Relaxed structures from a DFT study of interstitial He at the coherent twin boundary on (111) in GaAs (F-43m); a rotation twin

They can include metastable forms, forms that only their symmetry keeps from distorting, and reference structures, such as a clean host or a free molecule. Many lattices were held, and may come from another functional. Learned potentials proposed many of the starting structures, and made any amorphous part.

A periodic cell with the fault and a point defect at one site (120 As, 120 Ga and 1 He atoms), relaxed in r2SCAN:
241
Lattice="12.0318 -6.9465 0 0 13.8931 0 0 0 32.7749" pbc="T T T"
As 6.016 -3.474 2.439
As 10.026 -3.473 2.438
As 0 0 2.439
As 4.011 0 2.439
As 8.022 0 2.439
As 2.006 3.473 2.439
As 6.016 3.473 2.44
As 10.028 3.473 2.439
As 0 6.947 2.439
As 4.011 6.946 2.439
As 8.022 6.947 2.439
As 2.006 10.419 2.438
Ga 8.022 -4.63 3.257
Ga 2.006 -1.158 3.255
Ga 6.017 -1.158 3.255
Ga 10.027 -1.158 3.257
Ga 0 2.316 3.255
Ga 4.011 2.315 3.258
Ga 8.022 2.317 3.256
Ga 2.006 5.789 3.255
Ga 6.018 5.789 3.255
Ga 10.027 5.789 3.257
Ga 0.001 9.262 3.257
Ga 4.011 9.262 3.257
As 8.022 -4.629 5.71
As 2.006 -1.158 5.708
As 6.018 -1.158 5.709
As 10.028 -1.156 5.711
As 0 2.318 5.708
As 4.012 2.317 5.711
As 8.024 2.318 5.709
As 2.006 5.792 5.709
As 6.019 5.791 5.709
As 10.028 5.791 5.711
As 0.002 9.264 5.71
As 4.012 9.264 5.711
Ga 10.027 -5.786 6.534
Ga 4.012 -2.313 6.534
Ga 8.024 -2.314 6.534
Ga 2.004 1.158 6.528
Ga 6.021 1.158 6.529
Ga 10.029 1.16 6.534
Ga 0.002 4.633 6.534
Ga 4.013 4.636 6.529
Ga 8.024 4.633 6.534
Ga 2.008 8.107 6.533
Ga 6.018 8.106 6.534
Ga 0.002 11.579 6.534
As 10.025 -5.788 9.002
As 4.01 -2.314 9.003
As 8.021 -2.315 9.003
As 1.999 1.156 8.995
As 6.021 1.156 8.995
As 10.027 1.158 9.003
As -0.001 4.632 9.002
As 4.01 4.638 8.995
As 8.021 4.632 9.003
As 12.031 4.632 9.003
As 2.005 8.106 9.002
As 6.015 8.106 9.002
Ga 8.02 -4.63 9.824
Ga 12.029 -4.63 9.822
Ga 2.004 -1.158 9.822
Ga 6.015 -1.158 9.823
Ga 10.025 -1.157 9.823
Ga 4.009 2.316 9.788
Ga 8.022 2.316 9.823
Ga 2.004 5.791 9.822
Ga 6.016 5.791 9.822
Ga 10.025 5.789 9.823
Ga -0.001 9.263 9.823
Ga 4.009 9.263 9.823
As 4.01 2.317 12.226
As 8.021 -4.63 12.278
As 12.028 -4.629 12.276
As 6.017 -1.159 12.277
As 10.025 -1.156 12.278
As 8.025 2.316 12.276
As 2.004 5.793 12.276
As 6.017 5.794 12.276
As 10.027 5.79 12.278
As 0.001 9.264 12.278
As 4.01 9.263 12.277
As 2.004 12.734 12.276
Ga 10.025 -3.471 13.097
Ga 0.001 0.002 13.093
Ga 4.01 -0.004 13.094
Ga 8.02 0.001 13.098
Ga 12.029 0.002 13.093
Ga 1.999 3.478 13.094
Ga 6.021 3.478 13.09
Ga 10.028 3.475 13.096
Ga 4.01 6.948 13.097
Ga 8.022 6.948 13.096
Ga 2.005 10.42 13.097
Ga 6.015 10.419 13.094
He 4.01 2.316 14.735
As 12.03 -6.946 15.551
As 10.017 -3.469 15.554
As 4.011 -0.048 15.572
As 8.024 0.001 15.555
As 12.026 0.008 15.551
As 1.962 3.5 15.572
As 6.058 3.501 15.569
As 10.035 3.477 15.553
As 4.011 6.951 15.554
As 8.028 6.954 15.553
As 2.003 10.413 15.553
As 6.018 10.412 15.552
Ga 10.03 -5.783 16.373
Ga 8.014 -2.315 16.374
Ga 12.002 -2.296 16.385
Ga 1.999 1.157 16.376
Ga 6.021 1.158 16.377
Ga 10.025 1.164 16.374
Ga 4.011 4.638 16.376
Ga 8.05 4.649 16.385
Ga 2.002 8.101 16.373
Ga 6.019 8.101 16.373
Ga 4.01 11.545 16.385
Ga 0.005 11.58 16.372
As 10.028 -5.787 18.829
As 8.021 -2.314 18.83
As 12.027 -2.31 18.837
As 2.004 1.159 18.831
As 6.019 1.159 18.832
As 10.027 1.16 18.83
As 4.011 4.635 18.832
As 8.028 4.636 18.837
As 2.006 8.105 18.829
As 6.017 8.104 18.829
As 0.002 11.579 18.829
As 4.011 11.572 18.837
Ga 8.021 -4.63 19.647
Ga 2.006 -1.157 19.648
Ga 6.016 -1.158 19.649
Ga -0.001 2.317 19.648
Ga 4.011 2.317 19.646
Ga 8.023 2.318 19.65
Ga 2.005 5.791 19.648
Ga 6.018 5.79 19.649
Ga 0.001 9.263 19.647
Ga 10.023 -1.154 19.653
Ga 10.032 5.792 19.652
Ga 4.012 9.259 19.652
As 8.022 -4.631 22.101
As 2.007 -1.158 22.102
As 6.017 -1.159 22.103
As 10.026 -1.155 22.105
As 0 2.316 22.102
As 4.012 2.316 22.101
As 8.023 2.317 22.104
As 2.005 5.79 22.103
As 6.018 5.788 22.103
As 10.031 5.791 22.104
As 0.002 9.262 22.102
As 4.013 9.26 22.105
Ga 6.017 -3.474 22.928
Ga 10.026 -3.472 22.925
Ga 0.002 0.001 22.929
Ga 4.012 0.001 22.923
Ga 8.02 0.002 22.926
Ga 2.006 3.474 22.923
Ga 6.016 3.473 22.928
Ga 10.029 3.474 22.925
Ga 0 6.947 22.929
Ga 4.011 6.945 22.926
Ga 8.023 6.947 22.924
Ga 2.007 10.419 22.924
As 6.017 -3.474 25.396
As 10.027 -3.473 25.394
As 0.002 0 25.397
As 4.011 0 25.393
As 8.021 0.001 25.395
As 2.006 3.473 25.393
As 6.016 3.472 25.396
As 10.028 3.473 25.394
As 0.001 6.947 25.397
As 4.011 6.945 25.395
As 8.022 6.946 25.394
As 2.006 10.419 25.394
Ga 8.023 -4.631 26.215
Ga 2.007 -1.158 26.214
Ga 6.016 -1.157 26.214
Ga 10.027 -1.157 26.215
Ga 0.001 2.316 26.214
Ga 4.011 2.316 26.214
Ga 8.023 2.317 26.215
Ga 2.006 5.788 26.215
Ga 6.018 5.788 26.214
Ga 10.028 5.789 26.214
Ga 0.002 9.263 26.215
Ga 4.012 9.261 26.214
As 8.021 -4.631 28.668
As 2.006 -1.158 28.668
As 6.016 -1.158 28.668
As 10.027 -1.158 28.668
As 0 2.315 28.668
As 4.011 2.315 28.668
As 8.021 2.316 28.669
As 2.005 5.788 28.668
As 6.016 5.788 28.668
As 10.027 5.789 28.668
As 0.001 9.261 28.668
As 4.011 9.262 28.668
Ga 10.027 -5.788 29.485
Ga 4.011 -2.315 29.485
Ga 8.022 -2.315 29.485
Ga 2.006 1.158 29.486
Ga 6.016 1.157 29.485
Ga 10.027 1.158 29.485
Ga 0 4.63 29.485
Ga 4.011 4.631 29.485
Ga 8.022 4.632 29.486
Ga 2.006 8.104 29.486
Ga 6.017 8.103 29.485
Ga 0.001 11.577 29.485
As 10.028 -5.789 31.94
As 4.012 -2.316 31.941
As 8.022 -2.316 31.941
As 2.006 1.157 31.941
As 6.017 1.157 31.941
As 10.027 1.157 31.941
As 0.001 4.63 31.941
As 4.012 4.63 31.941
As 8.022 4.63 31.942
As 2.006 8.103 31.941
As 6.017 8.104 31.94
As 0.001 11.577 31.941
Ga 6.017 -3.474 32.758
Ga 10.028 -3.473 32.758
Ga 0.001 -0.001 32.759
Ga 4.012 -0.001 32.759
Ga 8.023 0 32.759
Ga 2.007 3.473 32.759
Ga 6.017 3.472 32.759
Ga 10.028 3.473 32.758
Ga 0.001 6.946 32.758
Ga 4.012 6.946 32.759
Ga 8.023 6.947 32.758
Ga 2.007 10.419 32.758

A periodic cell with the fault and a point defect at one site (120 As, 120 Ga and 1 He atoms), relaxed in r2SCAN:
241
Lattice="12.0318 -6.9465 0 0 13.8931 0 0 0 32.7749" pbc="T T T"
As 6.016 -3.472 2.441
As 10.028 -3.472 2.441
As 0.001 0.002 2.442
As 4.01 0.003 2.442
As 8.016 0.004 2.438
As 2.005 3.475 2.445
As 6.015 3.475 2.442
As 10.026 3.475 2.44
As 0 6.947 2.442
As 4.01 6.947 2.441
As 8.026 6.951 2.437
As 2.005 10.416 2.438
Ga 10.021 -1.153 3.25
Ga 6.021 5.794 3.249
Ga 2.006 12.731 3.25
Ga 8.022 -4.627 3.259
Ga 6.014 -1.157 3.259
Ga 0.001 2.317 3.265
Ga 4.011 2.317 3.266
Ga 8.021 2.319 3.259
Ga 2.006 5.79 3.265
Ga 10.029 5.79 3.258
Ga -0.001 9.262 3.259
Ga 4.012 9.263 3.259
As 8.024 -4.626 5.714
As 6.01 -1.156 5.714
As 10.003 -1.144 5.702
As 0.001 2.319 5.719
As 4.008 2.317 5.72
As 8.018 2.32 5.713
As 12.03 2.312 5.713
As 2.004 5.789 5.718
As 6.038 5.802 5.702
As 10.031 5.791 5.713
As 4.012 9.259 5.713
As 2.004 12.711 5.702
Ga 10.029 -5.786 6.536
Ga 8.013 -2.312 6.539
Ga 11.996 -2.292 6.53
Ga 2.005 1.118 6.53
Ga 6.014 1.159 6.537
Ga 10.021 1.165 6.539
Ga 8.029 4.634 6.538
Ga 12.029 4.625 6.538
Ga 4.046 4.653 6.53
Ga 2.006 8.103 6.536
Ga 6.021 8.11 6.539
Ga 4.012 11.571 6.539
He 2.004 3.472 7.657
As 10.024 -5.789 9.005
As 8.014 -2.313 9.008
As 12 -2.297 9.014
As 2.004 1.123 9.013
As 6.015 1.158 9.006
As 10.02 1.16 9.007
As 4.04 4.648 9.014
As 8.025 4.633 9.007
As 12.03 4.626 9.007
As 2.004 8.105 9.005
As 6.018 8.107 9.008
As 4.009 11.573 9.008
Ga 8.021 -4.629 9.827
Ga 6.01 -1.157 9.828
Ga 10.007 -1.148 9.84
Ga -0.001 2.316 9.819
Ga 4.007 2.316 9.82
Ga 8.017 2.318 9.828
Ga 12.028 2.312 9.827
Ga 2.004 5.787 9.819
Ga 6.031 5.799 9.84
Ga 10.028 5.79 9.828
Ga 4.01 9.259 9.828
Ga 2.003 12.715 9.84
As 8.021 -4.631 12.281
As 6.013 -1.157 12.282
As 10.021 -1.155 12.29
As -0.001 2.316 12.275
As 4.007 2.316 12.276
As 8.019 2.316 12.281
As 12.03 2.314 12.281
As 2.005 5.788 12.276
As 6.019 5.791 12.29
As 10.026 5.789 12.281
As 4.01 9.261 12.281
As 2.004 12.73 12.29
Ga 12.03 -6.945 13.096
Ga 6.015 -3.474 13.098
Ga 10.026 -3.474 13.099
Ga 4.008 0.002 13.099
Ga 8.016 0.002 13.103
Ga 2.003 3.474 13.097
Ga 6.013 3.472 13.097
Ga 10.025 3.473 13.1
Ga 0 6.945 13.097
Ga 4.008 6.946 13.099
Ga 8.023 6.948 13.104
Ga 2.003 10.416 13.103
As 6.015 -3.473 15.553
As 10.026 -3.474 15.555
As -0.001 0 15.553
As 4.009 0 15.555
As 8.019 0.001 15.558
As 2.004 3.473 15.554
As 6.014 3.473 15.553
As 10.025 3.473 15.555
As 0 6.946 15.553
As 4.01 6.946 15.555
As 8.022 6.947 15.558
As 2.005 10.417 15.557
Ga 10.027 -5.789 16.374
Ga 4.01 -2.316 16.373
Ga 8.02 -2.316 16.373
Ga 2.004 1.157 16.373
Ga 6.013 1.158 16.374
Ga 10.026 1.157 16.373
Ga -0.001 4.631 16.373
Ga 4.01 4.63 16.373
Ga 8.019 4.63 16.373
Ga 2.004 8.102 16.375
Ga 6.015 8.104 16.373
Ga -0.001 11.578 16.372
As 10.028 -5.789 18.83
As 4.011 -2.316 18.829
As 8.022 -2.316 18.829
As 2.005 1.158 18.829
As 6.016 1.157 18.83
As 10.027 1.157 18.829
As 0.001 4.63 18.829
As 4.011 4.63 18.829
As 8.021 4.63 18.829
As 2.006 8.103 18.83
As 6.016 8.104 18.829
As 0 11.577 18.828
Ga 8.021 -4.632 19.646
Ga 2.005 -1.158 19.646
Ga 6.016 -1.159 19.646
Ga 10.027 -1.159 19.647
Ga 0 2.315 19.647
Ga 4.01 2.315 19.647
Ga 8.021 2.315 19.647
Ga 2.005 5.788 19.647
Ga 6.016 5.788 19.646
Ga 10.027 5.788 19.646
Ga 0 9.261 19.646
Ga 4.011 9.261 19.647
As 8.022 -4.631 22.101
As 2.006 -1.158 22.1
As 6.017 -1.159 22.101
As 10.028 -1.158 22.101
As 0.002 2.315 22.101
As 4.012 2.315 22.101
As 8.022 2.315 22.101
As 2.006 5.788 22.102
As 6.017 5.788 22.101
As 10.028 5.789 22.101
As 0.001 9.261 22.101
As 4.012 9.262 22.101
Ga 6.017 -3.474 22.927
Ga 10.028 -3.474 22.924
Ga 0.001 -0.001 22.927
Ga 4.012 -0.001 22.923
Ga 8.022 -0.001 22.924
Ga 2.006 3.473 22.924
Ga 6.017 3.473 22.927
Ga 10.028 3.473 22.924
Ga 0.001 6.946 22.927
Ga 4.012 6.946 22.924
Ga 8.022 6.946 22.923
Ga 2.006 10.419 22.923
As 6.018 -3.473 25.395
As 10.028 -3.474 25.394
As 0.002 0 25.395
As 4.012 0 25.393
As 8.023 -0.001 25.393
As 2.007 3.473 25.393
As 6.018 3.473 25.395
As 10.029 3.473 25.393
As 0.002 6.946 25.395
As 4.013 6.946 25.393
As 8.023 6.946 25.393
As 2.007 10.419 25.393
Ga 8.023 -4.631 26.214
Ga 2.008 -1.158 26.214
Ga 6.018 -1.158 26.214
Ga 10.029 -1.158 26.215
Ga 0.003 2.316 26.214
Ga 4.013 2.315 26.214
Ga 8.024 2.315 26.214
Ga 2.008 5.788 26.214
Ga 6.018 5.789 26.215
Ga 10.028 5.788 26.214
Ga 0.002 9.262 26.214
Ga 4.013 9.262 26.214
As 8.022 -4.63 28.668
As 2.006 -1.157 28.668
As 6.017 -1.158 28.668
As 10.028 -1.157 28.669
As 0.002 2.316 28.668
As 4.012 2.316 28.668
As 8.022 2.316 28.668
As 2.007 5.789 28.668
As 6.017 5.788 28.669
As 10.028 5.789 28.668
As 0.001 9.262 28.668
As 4.012 9.262 28.668
Ga 10.028 -5.788 29.485
Ga 4.011 -2.315 29.486
Ga 8.023 -2.315 29.486
Ga 2.008 1.159 29.487
Ga 6.017 1.158 29.485
Ga 10.028 1.159 29.487
Ga 0.002 4.631 29.487
Ga 4.012 4.631 29.487
Ga 8.023 4.632 29.486
Ga 2.007 8.104 29.486
Ga 6.017 8.104 29.486
Ga 0.001 11.578 29.486
As 10.028 -5.786 31.94
As 4.011 -2.314 31.942
As 8.022 -2.314 31.942
As 2.006 1.16 31.943
As 6.015 1.16 31.94
As 10.027 1.159 31.943
As 0.002 4.632 31.943
As 4.011 4.632 31.943
As 8.022 4.633 31.942
As 2.005 8.104 31.941
As 6.016 8.106 31.942
As 0.001 11.58 31.942
Ga 6.017 -3.471 32.76
Ga 10.028 -3.471 32.76
Ga 0.001 0.002 32.761
Ga 4.011 0.002 32.761
Ga 8.02 0.003 32.758
Ga 2.007 3.475 32.764
Ga 6.017 3.475 32.761
Ga 10.028 3.475 32.76
Ga 0.001 6.948 32.761
Ga 4.011 6.948 32.76
Ga 8.024 6.949 32.757
Ga 2.006 10.419 32.758

A periodic cell with the fault and a point defect at one site (120 As, 120 Ga and 1 He atoms), relaxed in r2SCAN:
241
Lattice="12.0318 -6.9465 0 0 13.8931 0 0 0 32.7749" pbc="T T T"
As 6.015 -3.466 2.442
As 10.021 -3.463 2.437
As 0 0.007 2.442
As 4.01 0.007 2.446
As 8.02 0.007 2.441
As 2.006 3.48 2.441
As 6.015 3.48 2.442
As 10.03 3.483 2.437
As 4.009 6.949 2.437
As 0 6.954 2.441
As 8.021 6.954 2.44
As 2.005 10.428 2.441
Ga 12.027 -4.62 3.248
Ga 8.026 2.326 3.249
Ga 4.01 9.264 3.25
Ga 8.019 -4.625 3.259
Ga 2.005 -1.15 3.267
Ga 6.016 -1.15 3.266
Ga 10.026 -1.148 3.259
Ga 4.011 2.323 3.266
Ga 2.004 5.795 3.259
Ga 6.017 5.796 3.259
Ga 10.026 5.798 3.259
Ga 0.002 9.269 3.259
As 8.017 -4.623 5.713
As 12.01 -4.612 5.701
As 2.007 -1.15 5.72
As 6.014 -1.15 5.719
As 10.024 -1.147 5.713
As 4.01 2.322 5.719
As 8.043 2.336 5.702
As 2.003 5.793 5.714
As 6.018 5.793 5.713
As 10.029 5.799 5.713
As 4.01 9.244 5.702
As 0.004 9.27 5.714
Ga 10.019 -5.78 6.538
Ga 8.02 -2.307 6.536
Ga 12.026 -2.303 6.539
Ga 1.969 1.186 6.53
Ga 6.051 1.187 6.53
Ga 10.034 1.166 6.539
Ga 4.01 4.637 6.536
Ga 8.026 4.644 6.538
Ga 2.002 8.105 6.54
Ga 6.019 8.106 6.539
Ga 4.011 11.543 6.53
Ga 0.002 11.586 6.537
He 4.014 0.006 7.658
As 10.022 -5.781 9.007
As 8.022 -2.31 9.005
As 12.028 -2.307 9.008
As 1.975 1.181 9.013
As 6.046 1.182 9.013
As 10.031 1.166 9.007
As 4.01 4.638 9.005
As 8.025 4.64 9.007
As 2.004 8.105 9.009
As 6.017 8.106 9.007
As 4.011 11.549 9.014
As -0.001 11.584 9.006
Ga 8.019 -4.625 9.827
Ga 12.015 -4.616 9.84
Ga 2.006 -1.152 9.82
Ga 6.015 -1.151 9.819
Ga 10.024 -1.149 9.827
Ga 4.009 2.32 9.82
Ga 8.038 2.331 9.84
Ga 2.003 5.791 9.828
Ga 6.016 5.792 9.826
Ga 10.028 5.797 9.828
Ga 4.01 9.248 9.84
Ga 0.003 9.269 9.827
As 8.021 -4.625 12.281
As 12.028 -4.623 12.29
As 2.007 -1.152 12.276
As 6.016 -1.15 12.275
As 10.026 -1.151 12.281
As 4.011 2.319 12.276
As 8.026 2.324 12.29
As 2.005 5.793 12.282
As 6.017 5.794 12.28
As 10.028 5.796 12.282
As 0.001 9.268 12.281
As 4.011 9.263 12.29
Ga 6.016 -3.465 13.096
Ga 10.023 -3.466 13.103
Ga 0.001 0.005 13.097
Ga 4.011 0.005 13.098
Ga 8.021 0.005 13.099
Ga 2.007 3.477 13.099
Ga 6.015 3.478 13.097
Ga 10.03 3.481 13.103
Ga 4.011 6.947 13.102
Ga 0 6.952 13.097
Ga 8.021 6.952 13.099
Ga 2.005 10.426 13.099
As 6.016 -3.467 15.553
As 10.024 -3.466 15.557
As 0.001 0.006 15.554
As 4.011 0.005 15.554
As 8.02 0.006 15.555
As 2.006 3.478 15.554
As 6.014 3.478 15.553
As 10.028 3.48 15.557
As 0 6.953 15.553
As 4.01 6.95 15.557
As 8.021 6.952 15.555
As 2.005 10.426 15.555
Ga 10.027 -5.783 16.372
Ga 4.01 -2.31 16.372
Ga 8.019 -2.31 16.375
Ga 2.005 1.163 16.373
Ga 6.015 1.163 16.374
Ga 10.026 1.163 16.372
Ga 0 4.637 16.371
Ga 4.01 4.635 16.375
Ga 8.02 4.636 16.372
Ga 2.004 8.109 16.372
Ga 6.015 8.11 16.372
Ga 0.001 11.584 16.375
As 10.027 -5.784 18.828
As 4.01 -2.311 18.828
As 8.021 -2.311 18.83
As 2.006 1.162 18.829
As 6.016 1.162 18.829
As 10.027 1.162 18.828
As 0 4.635 18.828
As 4.011 4.635 18.83
As 8.021 4.635 18.828
As 2.005 8.109 18.829
As 6.016 8.109 18.828
As 0.001 11.582 18.83
Ga 8.021 -4.627 19.646
Ga 2.005 -1.153 19.647
Ga 6.015 -1.154 19.647
Ga 10.027 -1.153 19.646
Ga 0 2.319 19.646
Ga 4.011 2.319 19.648
Ga 8.021 2.319 19.646
Ga 2.005 5.793 19.646
Ga 6.016 5.792 19.646
Ga 10.027 5.793 19.646
Ga 0 9.265 19.646
Ga 4.011 9.266 19.646
As 8.021 -4.627 22.101
As 2.006 -1.154 22.102
As 6.016 -1.155 22.101
As 10.028 -1.154 22.1
As 0.001 2.318 22.1
As 4.012 2.319 22.102
As 8.021 2.319 22.101
As 2.005 5.793 22.101
As 6.017 5.792 22.1
As 10.028 5.792 22.101
As 0.001 9.265 22.1
As 4.012 9.265 22.101
Ga 6.016 -3.47 22.927
Ga 10.027 -3.47 22.923
Ga 0 0.003 22.928
Ga 4.011 0.002 22.924
Ga 8.021 0.003 22.923
Ga 2.005 3.476 22.923
Ga 6.017 3.477 22.927
Ga 10.027 3.476 22.923
Ga 0 6.95 22.927
Ga 4.011 6.949 22.923
Ga 8.021 6.95 22.923
Ga 2.005 10.422 22.924
As 6.016 -3.47 25.396
As 10.027 -3.471 25.393
As 0 0.003 25.396
As 4.011 0.003 25.394
As 8.022 0.003 25.393
As 2.006 3.476 25.393
As 6.016 3.477 25.395
As 10.027 3.476 25.393
As 0 6.95 25.395
As 4.011 6.95 25.393
As 8.022 6.95 25.393
As 2.006 10.423 25.393
Ga 8.022 -4.628 26.214
Ga 2.006 -1.155 26.214
Ga 6.017 -1.154 26.214
Ga 10.027 -1.155 26.214
Ga 0.001 2.319 26.214
Ga 4.011 2.318 26.214
Ga 8.022 2.319 26.215
Ga 2.006 5.792 26.214
Ga 6.017 5.793 26.214
Ga 10.027 5.792 26.214
Ga 0.001 9.266 26.214
Ga 4.011 9.265 26.215
As 8.02 -4.627 28.668
As 2.005 -1.153 28.668
As 6.015 -1.154 28.667
As 10.026 -1.153 28.668
As 0.001 2.319 28.668
As 4.011 2.32 28.668
As 8.02 2.32 28.669
As 2.004 5.793 28.668
As 6.016 5.793 28.667
As 10.026 5.793 28.668
As 0 9.266 28.668
As 4.011 9.267 28.669
Ga 10.027 -5.783 29.486
Ga 4.01 -2.31 29.486
Ga 8.021 -2.31 29.485
Ga 2.006 1.163 29.487
Ga 6.016 1.162 29.487
Ga 10.026 1.163 29.486
Ga 0 4.635 29.486
Ga 4.011 4.636 29.485
Ga 8.022 4.636 29.486
Ga 2.006 8.109 29.486
Ga 6.016 8.108 29.486
Ga 0.001 11.582 29.484
As 10.026 -5.783 31.941
As 4.01 -2.308 31.942
As 8.018 -2.309 31.94
As 12.03 -2.31 31.942
As 2.005 1.163 31.943
As 6.014 1.163 31.943
As 10.025 1.164 31.942
As 4.01 4.636 31.94
As 8.02 4.636 31.942
As 2.004 8.111 31.942
As 6.015 8.111 31.942
As 0 11.585 31.94
Ga 6.014 -3.467 32.76
Ga 10.023 -3.466 32.757
Ga 0 0.006 32.76
Ga 4.01 0.006 32.765
Ga 8.02 0.006 32.76
Ga 2.005 3.48 32.76
Ga 6.015 3.479 32.76
Ga 10.028 3.48 32.757
Ga -0.001 6.953 32.759
Ga 4.01 6.951 32.757
Ga 8.021 6.953 32.759
Ga 2.005 10.427 32.76
